Relaxed surfaces of Bi2Ge2O7 (Fd-3m)

Miller indices refer to the conventional cell with roughly a = 10.2 Å. A slab's termination, or an adsorbate's site, needn't be the most stable one. Unless it was free, the lattice is the bulk crystal's, which may come from another functional.

A (331) slab (20 Bi, 20 Ge and 70 O atoms), relaxed in r2SCAN with the first 43 atoms held:
110
Lattice="7.1838 0 0 3.5919 15.6568 0 0 0 26.6186" pbc="T T F"
Ge 3.592 5.768 11.144
Ge 7.184 5.768 11.144
Bi 5.388 13.597 11.144
Ge 8.98 13.597 11.144
O 5.388 5.068 11.309
O 3.203 12.45 11.814
O 7.573 12.45 11.814
O 1.796 2.596 11.891
O 5.388 2.06 12.018
O 3.981 7.327 12.222
O 6.795 7.327 12.222
Bi 3.592 0.824 12.309
Bi 7.184 0.824 12.309
Ge 5.388 8.652 12.309
Bi 8.98 8.652 12.309
O 3.981 9.978 12.396
O 6.795 9.978 12.396
O 5.388 15.245 12.6
O 8.98 14.709 12.727
O 3.203 4.855 12.804
O 7.573 4.855 12.804
O 5.388 12.237 13.309
Ge 1.796 3.708 13.474
Bi 5.388 3.708 13.474
Ge 3.592 11.537 13.474
Ge 7.184 11.537 13.474
O 8.98 10.836 13.64
O 3.203 2.561 14.144
O 7.573 2.561 14.144
O 5.388 8.364 14.222
O 1.796 7.828 14.348
Bi 3.592 6.592 14.64
Bi 7.184 6.592 14.64
O 3.203 13.095 14.552
O 7.573 13.095 14.552
Bi 5.388 14.421 14.64
Ge 8.98 14.421 14.64
O 3.981 0.089 14.727
O 6.795 0.089 14.727
O 5.388 5.356 14.931
O 1.796 4.821 15.057
O 3.981 10.623 15.135
O 6.795 10.623 15.135
Bi 6.511 5.341 6.475
O 5.381 6.861 7.206
O 8.364 5.823 7.289
O 5.515 4.005 7.76
Bi 3.128 4.872 7.866
O 1.972 3.105 8.209
O 4.057 8.976 8.231
O 6.83 8.931 8.326
O 5.36 0.363 8.436
Bi 8.531 7.732 8.719
O 5.383 15.231 8.685
Ge 5.344 7.81 8.79
Ge 7.158 0.102 9.034
Ge 3.593 0.133 9.087
O 3.996 6.538 9.477
O 6.782 6.706 9.6
O 5.547 11.998 9.574
O 8.854 12.684 9.582
Bi 5.626 3.258 9.763
Bi 3.875 10.425 9.765
O 7.498 1.647 9.857
Bi 7.436 11.045 9.886
O 3.223 1.59 10.018
Ge 1.819 2.959 9.994
O 3.188 4.253 10.1
O 7.565 4.181 10.187
O 9.059 9.354 10.179
O 5.289 8.9 10.475
O 7.52 14.793 10.542
O 10.424 14.767 10.486
O 1.785 6.453 11.023
O 5.389 2.432 15.625
Ge 5.389 9.553 15.669
Bi 8.979 9.776 15.689
Ge 7.154 1.636 15.834
Ge 3.604 1.711 15.775
O 1.803 0.987 16.058
O 6.832 8.301 16.347
O 3.885 8.278 16.36
O 9.017 14.066 16.48
Ge 1.797 4.442 16.792
O 3.178 3.253 16.854
O 7.564 3.26 16.858
Bi 5.493 4.404 17.087
O 5.316 13.936 17.119
O 3.133 5.71 17.3
O 7.578 5.728 17.264
O 5.375 10.431 17.277
O 4.026 0.825 17.374
O 6.724 0.766 17.417
Bi 3.497 12.644 17.54
Bi 7.086 12.409 17.684
O 8.92 10.944 17.794
Ge 8.976 15.231 17.85
Ge 3.643 7.367 17.884
Ge 7.062 7.477 17.921
O 5.376 6.612 18.021
Bi 2.077 0.082 18.179
O 8.914 7.914 18.203
O 7.484 14.428 18.712
O 10.133 14.222 18.842
Ge 5.384 10.05 19.023
O 3.949 8.57 19.188
O 6.673 8.727 19.185
Bi 9.261 9.774 19.547
O 3.912 11.034 19.487
O 6.553 11.366 19.467

A (210) slab (20 Bi, 20 Ge and 70 O atoms), relaxed in r2SCAN with the first 40 atoms held:
110
Lattice="10.1595 0 0 -5.0797 11.3587 0 0 0 25.5726" pbc="T T F"
O 6.35 1.06 10.884
O 3.81 0.322 11.13
Bi 0 4.543 11.206
Ge 5.08 4.543 11.206
Ge -2.54 10.223 11.206
Bi 2.54 10.223 11.206
O -3.81 8.765 11.281
O 3.81 8.027 11.527
O 1.27 2.84 11.773
O 4.36 2.84 11.773
O 8.339 2.84 11.773
O -1.27 9.011 12.02
Bi 0 1.136 12.341
Ge 5.08 1.136 12.341
Bi -2.54 6.815 12.341
Ge 2.54 6.815 12.341
O 1.27 8.273 12.266
O 3.81 5.357 12.417
O 6.35 4.619 12.663
O -3.26 10.791 12.909
O 0.72 10.791 12.909
O 3.81 10.791 12.909
O 1.27 5.603 13.155
O -1.27 4.865 13.401
Bi 2.54 3.408 13.477
Ge 7.62 3.408 13.477
Ge 0 9.087 13.477
Bi 5.08 9.087 13.477
O 6.35 1.95 13.553
O 3.81 1.212 13.799
O -0.72 7.383 14.045
O 3.26 7.383 14.045
O 6.35 7.383 14.045
O 8.89 2.196 14.291
O 1.27 1.458 14.537
Ge 2.54 0 14.613
Bi 7.62 0 14.613
Ge 0 5.679 14.613
Bi 5.08 5.679 14.613
O -1.27 9.901 14.689
O -0.396 4.083 6.876
O 6.648 4.801 7.151
O 3.402 4.995 7.455
Bi -1.632 5.808 7.463
O -1.277 8.247 7.596
O 3.978 11.159 7.635
Bi 3.328 9.14 7.716
O -3.606 10.395 7.746
O 1.301 6.73 8.102
O 4.239 2.153 8.219
Ge 0.141 3.2 8.224
Bi 5.103 4.031 8.151
Ge -2.7 9.02 8.313
O 0.874 1.607 8.357
O 7.023 1.756 8.479
O 6.372 7.713 8.718
Bi 5.529 0.377 8.822
Ge -4.867 11.235 8.813
Ge 2.586 5.775 8.944
O 1.688 9.765 8.936
O 3.786 7.18 9.02
O 1.362 4.09 9.217
O -1.131 3.32 9.456
Bi 0.134 7.86 9.49
O 4.508 9.555 9.533
O -1.168 6.06 9.555
O -1.782 9.697 9.651
Bi 2.68 2.105 9.936
O 3.841 4.536 9.868
O 6.273 3.721 10.011
Ge 7.701 2.231 10.096
Ge 5.138 7.81 10.107
O 8.898 0.742 10.35
O 1.284 0.08 10.405
O 1.808 6.184 10.694
O 5.788 6.268 10.892
O 1.262 9.201 14.962
O 6.869 3.988 15.106
O 0.763 4.016 15.264
O -3.785 10.187 15.489
O 3.803 9.465 15.647
Ge -0.046 2.335 15.654
O 3.728 3.89 15.675
Ge 2.657 7.974 15.73
O 1.251 6.495 15.816
Bi -2.586 8.035 15.946
O 3.334 0.495 16.243
O -1.178 5.721 16.237
O 9.519 0.662 16.334
Bi 5.32 2.353 16.352
O 3.837 6.774 16.525
Ge 7.635 4.469 16.659
O 6.493 6.08 16.743
Bi 0.157 10.026 16.703
O -1.285 3.112 16.864
O 6.684 0.556 17.033
Ge 5.193 10.218 16.981
O 1.184 2.371 17.117
Bi 2.347 4.193 17.128
O 1.734 8.44 17.349
O 5.847 8.534 17.363
Ge 2.363 1.094 17.57
O -1.006 8.328 17.605
O 6.451 3.6 17.705
Bi 0.378 6.816 17.758
Ge 5.116 6.891 17.928
O 3.527 2.342 18.108
Bi 8.406 1.034 18.168
O 3.947 10.391 18.247
O -3.674 11.157 18.157

A (311) slab (16 Bi, 16 Ge and 56 O atoms), relaxed in r2SCAN with the first 44 atoms held:
88
Lattice="7.1838 0 0 -3.5919 11.9131 0 0 0 28.8955" pbc="T T F"
O 1.796 8.123 11.442
O 5.388 4.025 11.71
Ge 0 0 11.825
Ge 3.592 0 11.825
Ge -1.796 5.957 11.825
Bi 1.796 5.957 11.825
O -1.796 7.888 11.94
O 1.796 3.791 12.208
O -0.389 10.099 12.374
O 3.981 10.099 12.374
O 1.796 11.606 12.476
O -0.389 5.767 13.139
O 3.981 5.767 13.139
Bi 0 3.249 13.356
Bi 3.592 3.249 13.356
Ge -1.796 9.206 13.356
Bi 1.796 9.206 13.356
O 0.389 0.731 13.573
O 3.203 0.731 13.573
O 1.796 6.805 14.237
O -0.389 8.312 14.339
O 3.981 8.312 14.339
O 5.388 2.708 14.505
O -1.796 10.523 14.773
Ge 1.796 0.542 14.888
Bi 5.388 0.542 14.888
Ge 0 6.498 14.888
Ge 3.592 6.498 14.888
O 1.796 2.473 15.003
O 1.796 10.289 15.271
O 0.389 4.684 15.437
O 3.203 4.684 15.437
O -1.796 6.191 15.539
O 0.389 0.352 16.203
O 3.203 0.352 16.203
Ge 1.796 3.791 16.42
Bi 5.388 3.791 16.42
Bi 0 9.747 16.42
Bi 3.592 9.747 16.42
O 0.389 7.229 16.637
O 3.203 7.229 16.637
O 5.388 1.39 17.3
O 0.389 2.897 17.402
O 3.203 2.897 17.402
O 0.349 11.268 7.482
Bi 6.468 2.234 7.596
O 6.449 0.177 7.87
O 1.437 1.817 8.017
Bi -1.464 11.347 8.45
O 1.892 9.349 8.717
Ge 1.649 11.111 8.721
O -1.78 9.229 8.864
O 4.716 2.269 8.998
O -0.204 3.272 9.487
Bi 1.837 2.533 9.932
O 0.304 11.374 10.046
Bi 3.508 8.876 10.055
O 3.101 11.103 10.229
Bi -0.256 8.373 10.267
Ge 5.497 2.651 10.522
O -0.409 6.21 10.59
O 3.875 6.058 10.719
O 1.794 0.426 11.192
O -0.391 1.77 11.458
O 4.076 1.841 11.52
Ge 0.065 1.183 17.778
Ge 3.323 1.171 17.783
Ge 1.785 6.838 17.782
O 1.869 5.07 17.881
Bi -1.711 7.022 17.864
O 1.788 9.695 17.907
O -1.815 9.559 18.174
O 1.695 0.906 18.539
O 5.134 5.027 18.617
O 3.913 0.065 19.047
O 0.492 7.341 19.031
O 3.087 6.952 19.145
O 3.182 11.774 19.145
Ge 1.679 10.879 19.218
Bi 3.405 4.766 19.708
Bi -1.928 10.431 20.076
O 0.879 10.002 20.51
Ge 0.454 8.266 20.566
O 3.504 9.302 20.63
Ge 3.284 7.608 20.888
O -1.226 8.429 20.857
O 4.061 6.127 21.33
O 1.638 7.484 21.579
